Relaxed structures from a DFT study of these cases:
- an O vacancy with added N near the interface of amorphous HfO2 on amorphous In3GaZn2O8
- an O vacancy near the interface of amorphous HfO2 on amorphous In3GaZn2O8

They can include metastable forms and reference structures, such as a clean host or a free molecule. Learned potentials proposed many of the starting structures, and made any amorphous part.

A periodic cell (Ga10Hf40In30NO159Zn20, charge +2, net moment 1 μB), relaxed in r2SCAN:
260
Lattice="11 0 0 0 11 0 0 0 26.6804" pbc="T T T"
O 4.31 5.731 0.332
In 1.716 9.25 0.269
O 5.047 0 0.516
Ga 0.817 4.09 0.724
O 3.463 8.251 0.733
In 9.595 1.835 0.935
O 10.495 5.396 0.906
Zn 5.018 1.865 1.08
O 0.397 7.771 1.114
O 6.958 5.304 1.427
Zn 6.887 7.4 1.428
O 7.398 9.64 1.474
O 8.84 7.336 1.581
In 9.599 9.387 1.793
O 0.531 2.63 1.876
O 0.683 10.193 1.909
In 1.819 0.956 2.007
O 1.909 5.009 2.037
In 4.846 9.496 1.963
In 3.643 6.49 2.121
Zn 7.195 0.414 2.247
In 8.842 5.274 2.313
O 3.519 2.153 2.424
Zn 5.881 4.105 2.439
Ga 0.714 6.45 2.393
O 9.209 0.404 2.47
O 6.362 2.255 2.528
O 9.076 3.207 2.734
O 5.37 7.594 2.772
O 3.111 10.406 2.928
Zn 2.99 3.783 3.324
O 2.095 7.315 3.304
O 4.563 4.996 3.49
O 5.779 10.699 3.545
O 10.512 5.86 3.662
In 1.545 9.235 3.719
Zn 4.243 0.853 3.789
In 10.925 3.478 3.89
O 10.264 9.076 3.893
Zn 7.713 2.408 3.955
O 0.647 1.32 4.117
O 7.906 5.626 4.243
In 9.955 0.128 4.499
In 5.78 6.566 4.663
In 9.244 7.37 4.685
O 1.833 3.755 4.913
O 7.284 8.086 4.89
O 8.018 0.683 4.951
In 6.653 9.943 5.318
O 3.459 1.324 5.459
O 9.835 3.644 5.643
O 7.083 3.093 5.681
O 3.854 6.882 5.695
Ga 8.11 4.646 5.849
O 1.883 9.242 5.769
In 1.492 1.637 6.003
In 2.633 5.247 6.224
O 4.743 9.712 6.329
O 6.326 5.498 6.369
O 10.79 0.161 6.467
Ga 3.377 8.441 6.544
O 9.914 7.979 6.556
Ga 4.259 0.426 6.841
Zn 5.527 3.597 6.862
Zn 0.343 9.24 6.933
In 7.657 1.428 6.963
O 7.485 10.351 7.205
O 5.579 1.567 7.371
O 8.845 5.337 7.43
O 3.823 4.177 7.495
O 1.031 5.529 7.461
In 10.578 4.007 7.678
O 0.959 2.284 7.929
Ga 9.17 7.077 7.934
N 2.858 0.312 8.132
O 9.13 2.327 8.077
Zn 6.389 6.058 8.177
O 2.866 8.087 8.29
In 10.359 0.579 8.527
O 6.347 4.071 8.797
O 7.556 7.55 8.757
O 0.493 9.755 8.844
Zn 1.487 6.714 8.962
In 7.036 9.663 9.083
O 10.437 7.015 9.289
Zn 5.432 1.302 9.384
Zn 2.121 1.929 9.451
In 4.321 4.451 9.541
O 4.992 10.377 9.609
O 7.305 1.212 9.684
In 2.578 9.687 9.667
O 9.06 10.031 9.724
In 8.025 3.346 9.757
O 10.055 4.237 9.798
O 5.29 6.412 9.834
O 4.002 2.424 9.9
O 2.657 5.638 10.238
Ga 10.489 8.794 10.244
O 10.46 1.199 10.493
O 1.358 8.047 10.705
O 2.331 0.435 10.811
Ga 9.809 5.898 10.781
In 7.022 7.053 11.006
In 3.79 7.155 11.146
In 8.543 0.547 11.24
O 1.665 2.949 11.174
O 8.018 5.242 11.181
O 6.683 9.099 11.175
O 9.174 7.649 11.33
In 10.609 3.026 11.59
O 3.585 9.129 11.619
Ga 5.184 10.122 11.584
O 8.503 2.671 11.771
Zn 0.746 0.369 11.857
In 3.609 1.917 11.961
O 4.075 4.066 12.107
In 2.045 4.774 12.114
O 10.8 9.675 12.071
O 5.482 0.9 12.236
O 10.888 5.234 12.178
O 5.418 6.757 12.56
In 1.33 8.332 12.799
Zn 8.049 4.188 12.91
O 10.833 1.512 13.143
In 9.124 8.778 13.105
O 8.135 10.717 13.084
O 2.59 6.588 13.178
Ga 5.006 5.096 13.281
O 2.666 0.994 13.595
O 5.247 9.861 13.669
O 6.428 4.131 13.864
O 10.701 7.487 13.882
O 1.237 3.914 13.959
Zn 5.885 8.046 14.013
O 7.732 7.669 14.082
Hf 6.368 0.47 14.214
Zn 3.412 10.337 14.33
O 9.246 4.511 14.412
Hf 10.976 5.575 14.373
Zn 9.772 0.671 14.634
Hf 1.208 2.002 14.673
O 2.244 8.766 14.665
O 4.296 5.306 15.002
O 5.226 1.978 15.126
O 0.472 10.903 15.334
O 8.056 0.613 15.401
Hf 3.131 6.997 15.35
Zn 8.264 6.728 15.621
O 10.47 2.356 15.68
O 4.877 8.003 15.684
Hf 5.792 3.956 15.83
O 1.46 5.934 15.83
O 2.462 2.364 16.224
O 5.856 10.787 16.157
O 9.954 5.924 16.293
O 3.12 10.71 16.276
Hf 9.336 3.794 16.393
O 6.846 5.561 16.437
O 7.481 2.927 16.488
Hf 1.359 9.741 16.658
Hf 4.311 1.223 16.838
O 7.605 8.031 17.037
Hf 5.771 9.02 17.193
Hf 7.773 0.976 17.344
O 2.489 7.841 17.287
O 4.567 3.471 17.372
O 10.781 8.309 17.362
O 0.161 4.117 17.583
Hf 0.656 6.446 17.669
O 9.46 10.742 17.658
Hf 2.071 3.342 17.902
O 9.239 2.159 18.249
O 8.667 4.737 18.194
O 5.916 1.31 18.289
Hf 9.031 8.854 18.322
Hf 6.933 6.186 18.36
O 5.283 7.432 18.448
O 4.465 9.94 18.531
O 7.207 10.08 18.531
O 1.282 10.692 18.454
O 3.357 1.875 18.672
O 2.18 5.215 18.718
O 0.908 2.167 19.118
Hf 10.496 0.582 19.228
O 6.08 4.773 19.308
Hf 3.553 8.191 19.385
Hf 5.225 2.99 19.451
Hf 10.151 3.677 19.468
O 10.658 5.861 19.483
O 8.34 7.208 19.461
O 1.454 7.729 19.725
O 10 9.52 19.983
Hf 2.5 0.679 20.093
Hf 5.903 10.725 20.065
O 6.817 2.406 20.498
O 4.508 1.06 20.729
O 9.849 1.95 20.706
O 8.72 4.472 20.687
Hf 1.526 5.8 20.65
O 3.614 6.607 20.653
O 2.7 9.707 20.728
O 5.074 9.066 20.916
O 0.637 0.186 21.001
O 0.511 4.001 21.049
O 4.277 3.716 21.118
Hf 9.27 6.334 21.133
Hf 0.676 9.083 21.202
O 7.328 10.673 21.411
O 2.293 1.931 21.716
O 0.077 6.977 21.859
Hf 7.491 3.474 21.979
Hf 0.319 2.127 22.111
O 8.016 7.608 22.077
Hf 4.388 5.508 22.225
O 6.402 5.198 22.361
O 2.252 5.651 22.534
Hf 3.895 9.135 22.603
Hf 4.141 2.159 22.657
Hf 8.199 9.519 22.672
O 1.949 8.561 22.812
O 10.216 9.401 22.794
O 8.841 5.35 23.05
O 4.167 0.039 23.114
O 6.181 2.361 23.241
O 8.891 2.603 23.266
O 4.804 7.369 23.272
O 4.026 4.059 23.614
O 0.599 0.671 23.729
O 0.434 3.253 23.814
Hf 7.242 6.578 23.796
Hf 1.339 6.87 23.835
O 7.269 8.634 24.265
O 8.605 10.911 24.259
Hf 9.709 4.201 24.535
O 3.211 1.851 24.567
Hf 7.509 1.696 24.67
Hf 10.497 10.246 24.701
O 6.116 0.181 24.916
O 10.916 5.906 24.894
O 3.732 9.193 24.857
O 5.739 5.782 24.998
O 2.79 6.301 25.048
O 0.573 8.499 25.24
Hf 4.109 0.118 25.264
Hf 1.164 1.894 25.28
O 8.028 3.5 25.482
O 8.398 6.242 25.476
Hf 3.853 4.303 25.591
Hf 4.471 7.375 25.602
Hf 7.266 9.884 26.073
O 10.825 0.566 26.204
O 10.579 3.125 26.179
O 9.276 9.143 26.219
O 2.155 3.518 26.28
Zn 6.75 4.677 26.301
Hf 10.018 7.112 26.343
O 5.28 3.142 26.364
O 2.364 0.312 26.506
O 7.901 0.956 26.642
O 6.03 8.281 26.554

A periodic cell (Ga10Hf40In30NO159Zn20, charge +2, net moment 1 μB), relaxed in r2SCAN:
260
Lattice="11 0 0 0 11 0 0 0 26.6804" pbc="T T T"
In 1.723 9.25 0.255
O 4.316 5.75 0.351
O 5.04 0.017 0.528
Ga 0.831 4.088 0.718
O 3.466 8.264 0.75
In 9.614 1.839 0.918
O 10.512 5.399 0.916
Zn 4.98 1.865 1.113
O 0.415 7.768 1.115
O 6.973 5.34 1.423
Zn 6.904 7.426 1.433
O 7.393 9.639 1.483
O 8.861 7.345 1.63
In 9.607 9.396 1.779
O 0.554 2.628 1.875
O 0.688 10.188 1.905
In 1.83 0.946 1.988
O 1.922 4.999 2.045
In 4.852 9.509 1.964
In 3.644 6.513 2.13
Zn 7.19 0.453 2.165
In 8.848 5.268 2.307
O 9.216 0.407 2.44
Zn 5.853 4.125 2.355
Ga 0.717 6.439 2.384
O 3.526 2.117 2.511
O 6.396 2.295 2.47
O 9.102 3.211 2.731
O 5.374 7.609 2.783
O 3.105 10.391 2.945
Zn 3 3.792 3.312
O 2.087 7.297 3.325
O 4.577 4.997 3.481
O 5.767 10.753 3.524
O 10.529 5.832 3.664
In 1.541 9.223 3.716
Zn 4.169 0.796 3.893
Zn 7.691 2.442 3.912
In 10.946 3.481 3.877
O 10.273 9.084 3.897
O 0.65 1.312 4.103
O 7.924 5.609 4.263
In 9.951 0.14 4.454
In 5.796 6.55 4.644
In 9.258 7.362 4.638
O 8.018 0.71 4.885
O 1.862 3.704 4.926
O 7.304 8.067 4.86
In 6.681 9.934 5.228
O 3.387 1.123 5.631
O 7.11 3.132 5.658
O 9.875 3.624 5.657
O 3.867 6.838 5.688
O 1.872 9.227 5.775
Ga 8.163 4.646 5.864
In 1.44 1.615 5.997
In 2.647 5.217 6.211
O 4.79 9.586 6.226
O 6.345 5.521 6.405
O 10.73 0.166 6.457
O 9.914 7.902 6.536
Ga 3.356 8.392 6.535
Ga 4.387 0.284 6.892
In 7.718 1.441 6.876
Zn 5.563 3.61 6.865
Zn 0.282 9.228 6.868
O 7.526 10.359 7.114
O 5.642 1.56 7.267
O 1.038 5.461 7.446
O 3.869 4.21 7.501
O 8.835 5.266 7.499
In 10.609 3.961 7.686
Ga 9.15 7.031 7.924
O 0.983 2.192 7.953
O 9.123 2.329 8.094
Zn 6.198 6.321 8.064
O 2.818 7.99 8.268
In 10.366 0.591 8.554
N 3.873 10.691 8.629
O 7.553 7.611 8.712
O 0.468 9.752 8.774
O 6.276 3.774 8.895
Zn 1.463 6.662 8.925
In 7.169 9.808 9.037
Zn 5.634 1.742 9.307
O 10.418 7.015 9.284
O 4.973 10.682 9.413
Zn 2.036 2.02 9.541
In 4.289 4.453 9.565
O 7.337 1.005 9.664
In 8.117 3.446 9.727
In 2.369 9.611 9.691
O 10.138 4.245 9.815
O 5.308 6.379 9.772
O 9.134 10.04 9.765
O 3.95 2.417 9.875
O 2.642 5.675 10.245
Ga 10.462 8.781 10.275
O 10.472 1.245 10.517
O 1.258 8.046 10.749
O 2.244 0.448 10.757
Ga 9.835 5.922 10.789
In 7.045 7.103 10.931
O 6.488 9.12 10.927
O 8.039 5.28 11.118
In 3.822 7.163 11.128
In 8.585 0.594 11.284
O 1.661 2.988 11.257
O 9.146 7.685 11.345
O 3.599 9.155 11.47
O 8.483 2.715 11.72
In 10.61 3.054 11.667
Ga 5.161 10.136 11.688
Zn 0.752 0.401 11.936
In 3.584 1.921 11.941
O 4.083 4.106 12.05
In 2.051 4.823 12.147
O 10.789 9.709 12.13
O 5.436 0.903 12.22
O 10.883 5.266 12.193
O 5.465 6.775 12.498
In 1.305 8.338 12.845
Zn 8.053 4.232 12.888
O 7.966 10.635 12.98
O 2.649 6.643 13.14
O 10.768 1.523 13.193
Ga 5.021 5.114 13.244
In 9.13 8.81 13.153
O 2.598 0.989 13.556
O 5.192 9.836 13.654
O 6.41 4.086 13.779
O 10.69 7.492 13.902
O 1.228 3.932 13.96
Zn 5.878 8.023 14.018
O 7.724 7.676 14.068
Hf 6.366 0.425 14.249
O 9.209 4.545 14.404
Hf 10.957 5.575 14.412
Zn 3.366 10.384 14.377
Hf 1.2 2.036 14.717
O 2.254 8.767 14.679
Zn 9.817 0.722 14.789
O 4.329 5.315 14.967
O 5.19 1.93 15.078
O 8.088 0.42 15.383
Hf 3.148 7.001 15.373
O 0.52 10.942 15.381
Zn 8.28 6.72 15.594
O 10.467 2.427 15.71
O 4.904 7.988 15.68
Hf 5.821 3.899 15.766
O 1.486 5.924 15.829
O 2.476 2.399 16.232
O 5.853 10.761 16.165
O 9.984 5.943 16.262
O 3.117 10.728 16.307
O 7.48 2.788 16.354
O 6.945 5.448 16.384
Hf 9.243 3.854 16.453
Hf 1.368 9.73 16.708
Hf 4.344 1.219 16.861
O 7.642 7.952 17.05
Hf 5.815 8.944 17.227
Hf 7.791 0.917 17.332
O 4.68 3.411 17.342
O 2.513 7.841 17.283
O 10.804 8.289 17.375
O 0.135 4.127 17.604
Hf 0.648 6.417 17.677
O 9.489 10.691 17.653
Hf 2.011 3.324 17.929
O 9.229 2.088 18.244
O 8.614 4.648 18.222
O 5.948 1.279 18.314
Hf 9.045 8.812 18.341
Hf 7.067 6.025 18.362
O 5.306 7.391 18.432
O 4.497 9.912 18.534
O 7.231 10.039 18.523
O 1.292 10.671 18.484
O 3.363 1.89 18.679
O 2.19 5.191 18.719
O 0.888 2.135 19.123
Hf 10.48 0.569 19.241
Hf 10.044 3.687 19.446
O 5.976 4.825 19.369
Hf 3.605 8.156 19.388
Hf 5.24 3.006 19.452
O 10.674 5.881 19.507
O 8.34 7.196 19.493
O 1.487 7.723 19.734
O 10.011 9.493 19.998
Hf 2.505 0.675 20.098
Hf 5.906 10.712 20.053
O 6.826 2.433 20.507
O 4.518 1.043 20.733
O 9.821 1.947 20.706
O 8.713 4.508 20.744
Hf 1.525 5.784 20.651
O 3.621 6.586 20.667
O 2.719 9.709 20.74
O 5.088 9.046 20.92
O 0.636 0.186 21.009
O 0.49 3.994 21.032
O 4.282 3.691 21.144
Hf 9.288 6.357 21.151
Hf 0.704 9.076 21.197
O 7.343 10.672 21.392
O 2.297 1.927 21.718
O 0.101 6.983 21.884
Hf 7.481 3.482 21.998
Hf 0.315 2.145 22.082
O 8.015 7.616 22.096
Hf 4.394 5.491 22.222
O 6.405 5.2 22.396
O 2.256 5.633 22.543
Hf 3.905 9.132 22.601
Hf 4.145 2.15 22.658
Hf 8.206 9.527 22.667
O 1.961 8.561 22.825
O 10.22 9.403 22.796
O 4.189 0.03 23.124
O 8.849 5.38 23.094
O 6.185 2.355 23.263
O 8.892 2.611 23.276
O 4.804 7.369 23.29
O 4.036 4.051 23.631
O 0.606 0.672 23.725
O 0.436 3.253 23.807
Hf 7.244 6.589 23.81
Hf 1.348 6.865 23.828
O 7.273 8.648 24.272
O 8.611 10.916 24.264
Hf 9.72 4.198 24.531
O 3.213 1.837 24.568
Hf 7.519 1.696 24.678
Hf 10.509 10.251 24.688
O 6.124 0.182 24.932
O 10.922 5.908 24.904
O 3.719 9.197 24.877
O 5.74 5.785 25.015
O 2.794 6.3 25.062
O 0.574 8.5 25.241
Hf 4.117 0.117 25.268
Hf 1.174 1.898 25.264
O 8.044 3.495 25.503
O 8.389 6.268 25.516
Hf 3.864 4.322 25.601
Hf 4.471 7.381 25.605
Hf 7.277 9.877 26.067
O 10.835 0.573 26.199
O 10.596 3.134 26.181
O 9.285 9.144 26.229
O 2.171 3.516 26.282
Zn 6.776 4.695 26.298
Hf 10.033 7.114 26.342
O 5.271 3.172 26.425
O 2.372 0.319 26.522
O 6.03 8.291 26.558
O 7.906 0.95 26.656

A periodic cell (Ga10Hf40In30NO159Zn20, net moment 1 μB), relaxed in r2SCAN:
260
Lattice="11 0 0 0 11 0 0 0 26.6804" pbc="T T T"
O 7.943 0.954 -0.002
O 4.346 5.715 0.343
In 1.726 9.27 0.284
O 5.085 10.957 0.529
Ga 0.875 4.091 0.77
O 3.461 8.244 0.756
O 10.494 5.385 0.872
Zn 5.067 1.849 1.044
In 9.669 1.828 0.957
O 0.364 7.83 1.149
O 6.989 5.306 1.427
Zn 6.91 7.42 1.468
O 7.496 9.623 1.474
O 8.858 7.328 1.612
In 9.67 9.378 1.824
O 0.584 2.618 1.938
O 1.902 5.087 2
In 4.797 9.492 2.008
O 0.79 10.224 1.971
In 1.919 0.982 2.089
In 3.639 6.411 2.147
Zn 7.27 0.411 2.186
In 8.879 5.259 2.313
O 3.606 2.168 2.356
Zn 5.934 4.091 2.43
Ga 0.74 6.49 2.407
O 9.306 0.405 2.494
O 6.422 2.244 2.483
O 9.143 3.199 2.735
O 5.357 7.584 2.779
O 3.186 10.472 3.122
O 2.129 7.355 3.309
O 4.629 4.978 3.505
O 5.862 10.684 3.48
Zn 3.314 3.534 3.741
O 10.534 5.875 3.658
In 1.59 9.256 3.796
Zn 4.444 0.922 3.86
Zn 7.774 2.385 3.912
O 10.313 9.089 3.92
In 10.98 3.459 3.952
O 7.902 5.613 4.22
O 0.827 1.331 4.333
In 10.051 0.174 4.547
In 5.788 6.564 4.664
In 9.27 7.351 4.656
O 8.062 0.676 4.912
O 7.314 8.062 4.866
O 1.8 3.871 4.963
O 3.902 2.167 5.185
In 6.719 9.935 5.242
O 7.027 3.047 5.585
O 9.764 3.675 5.631
O 3.849 6.865 5.719
Ga 8.015 4.617 5.825
O 1.843 9.112 5.856
In 1.974 1.772 6.103
O 4.78 9.613 6.201
In 2.564 5.331 6.277
O 6.246 5.396 6.311
Zn 5.19 3.307 6.426
O 9.901 7.907 6.544
O 10.503 0.014 6.557
Ga 3.397 8.413 6.575
In 7.67 1.454 6.907
Zn 0.248 9.242 6.945
O 7.367 10.392 7.165
Ga 4.596 0.043 7.358
O 5.6 1.57 7.381
O 3.747 4.123 7.439
O 8.726 5.325 7.445
N 2.725 0.296 7.508
O 0.939 5.597 7.472
In 10.509 4.019 7.655
O 0.906 2.381 7.891
Ga 9.112 7.071 7.923
O 9.08 2.349 8.092
Zn 6.495 5.898 8.117
O 2.979 8.098 8.408
In 10.409 0.649 8.518
O 7.516 7.565 8.728
O 6.358 3.993 8.872
O 0.505 9.745 8.874
Zn 1.345 6.702 9.013
In 7.083 9.715 9.068
O 4.948 10.46 9.14
O 10.352 7.044 9.298
In 4.353 4.436 9.446
In 2.58 9.994 9.384
Zn 5.508 1.482 9.456
Zn 2.001 2.186 9.452
O 7.314 1.136 9.738
O 5.326 6.374 9.691
O 9.081 10.043 9.744
In 8.053 3.341 9.788
O 10.043 4.27 9.814
O 3.949 2.444 9.864
O 2.68 5.635 10.141
Ga 10.492 8.806 10.268
O 10.468 1.268 10.491
In 3.744 7.403 10.515
O 2.261 0.572 10.666
O 1.296 7.905 10.75
Ga 9.764 5.935 10.803
In 6.957 7.069 10.972
O 6.472 9.101 11.015
O 1.632 3.045 11.21
O 7.986 5.281 11.19
In 8.606 0.566 11.268
O 9.099 7.695 11.341
O 3.521 9.243 11.376
In 10.601 3.082 11.678
Ga 5.118 10.105 11.724
Zn 0.764 0.391 11.847
O 8.502 2.695 11.804
In 3.546 1.967 11.933
O 4.027 4.083 12.099
In 2.054 4.897 12.057
O 10.808 9.695 12.062
O 5.392 0.891 12.181
O 10.87 5.288 12.175
O 5.247 6.838 12.431
In 1.319 8.321 12.802
Zn 8.081 4.26 12.925
O 7.984 10.645 12.992
In 9.105 8.794 13.127
O 10.785 1.478 13.16
Ga 4.98 5.169 13.194
O 2.233 6.483 13.446
O 2.575 0.982 13.526
O 5.163 9.844 13.662
O 6.397 4.169 13.752
O 1.195 3.891 13.915
O 10.655 7.564 13.936
O 7.659 7.676 14.042
Zn 5.797 7.986 13.97
Hf 6.364 0.42 14.234
O 9.274 4.617 14.399
Hf 0.075 5.641 14.389
Zn 3.338 10.395 14.376
Zn 9.801 0.708 14.739
Hf 1.178 2.043 14.688
O 2.257 8.776 14.668
O 5.215 1.948 15.049
O 4.337 5.341 14.958
O 8.078 0.423 15.383
Hf 3.104 6.97 15.381
O 0.492 10.929 15.383
Zn 8.317 6.735 15.543
O 10.437 2.413 15.691
Hf 5.834 3.93 15.726
O 4.871 7.989 15.672
O 1.522 5.826 15.95
O 5.834 10.769 16.148
O 2.469 2.409 16.21
O 7.505 2.817 16.333
O 10.028 5.984 16.259
O 3.105 10.758 16.309
Hf 9.274 3.897 16.412
O 6.974 5.463 16.359
Hf 1.362 9.742 16.694
Hf 4.346 1.251 16.832
O 7.646 7.955 17.036
Hf 5.807 8.937 17.192
Hf 7.798 0.945 17.322
O 4.693 3.418 17.309
O 2.488 7.85 17.296
O 10.798 8.309 17.39
O 0.115 4.11 17.613
Hf 0.636 6.438 17.704
O 9.487 10.703 17.655
Hf 1.997 3.333 17.907
O 8.624 4.656 18.205
O 5.949 1.292 18.298
O 9.216 2.08 18.282
Hf 7.088 6.031 18.335
Hf 9.034 8.827 18.336
O 5.306 7.394 18.417
O 4.498 9.903 18.522
O 7.225 10.047 18.505
O 1.289 10.679 18.483
O 3.364 1.909 18.665
O 2.184 5.173 18.749
O 0.889 2.139 19.124
Hf 10.478 0.57 19.248
O 5.976 4.836 19.33
Hf 5.246 3.019 19.436
Hf 10.039 3.682 19.447
Hf 3.605 8.153 19.375
O 10.673 5.871 19.522
O 8.349 7.2 19.489
O 1.481 7.715 19.739
O 10.011 9.5 20
Hf 5.903 10.702 20.033
Hf 2.506 0.681 20.082
O 6.825 2.453 20.508
O 4.521 1.037 20.717
O 9.827 1.945 20.728
O 8.703 4.513 20.733
Hf 1.524 5.776 20.664
O 3.624 6.589 20.667
O 2.723 9.709 20.727
O 5.092 9.039 20.906
O 0.645 0.186 21.013
O 4.29 3.691 21.134
O 0.482 3.993 21.051
Hf 9.291 6.354 21.157
Hf 0.708 9.077 21.197
O 7.338 10.659 21.381
O 2.308 1.923 21.716
O 0.102 6.986 21.89
Hf 7.5 3.48 22.011
Hf 0.328 2.14 22.099
O 8.032 7.624 22.101
Hf 4.4 5.49 22.22
O 6.413 5.195 22.388
O 2.264 5.638 22.55
Hf 3.921 9.121 22.595
Hf 4.162 2.142 22.652
Hf 8.21 9.541 22.678
O 1.974 8.563 22.819
O 10.227 9.405 22.802
O 4.214 0.019 23.116
O 8.853 5.362 23.098
O 6.202 2.354 23.264
O 8.907 2.61 23.296
O 4.827 7.358 23.272
O 4.038 4.044 23.621
O 0.613 0.671 23.741
O 0.461 3.245 23.823
Hf 7.247 6.594 23.805
Hf 1.363 6.874 23.845
O 7.264 8.659 24.266
O 8.623 10.93 24.269
Hf 9.755 4.189 24.548
O 3.234 1.825 24.558
Hf 7.526 1.712 24.712
Hf 10.517 10.24 24.704
O 6.145 0.193 24.948
O 10.923 5.918 24.892
O 3.761 9.18 24.863
O 5.751 5.78 25.006
O 2.812 6.298 25.061
Hf 4.14 0.101 25.268
Hf 1.205 1.876 25.296
O 0.61 8.502 25.251
O 8.084 3.508 25.523
O 8.382 6.294 25.503
Hf 3.891 4.29 25.599
Hf 4.488 7.368 25.63
Hf 7.293 9.871 26.091
O 10.873 0.536 26.226
O 10.64 3.104 26.202
O 9.3 9.137 26.206
O 5.343 3.112 26.308
O 2.195 3.503 26.291
Zn 6.793 4.703 26.3
Hf 10.021 7.103 26.356
O 2.415 0.309 26.519
O 6.053 8.274 26.574
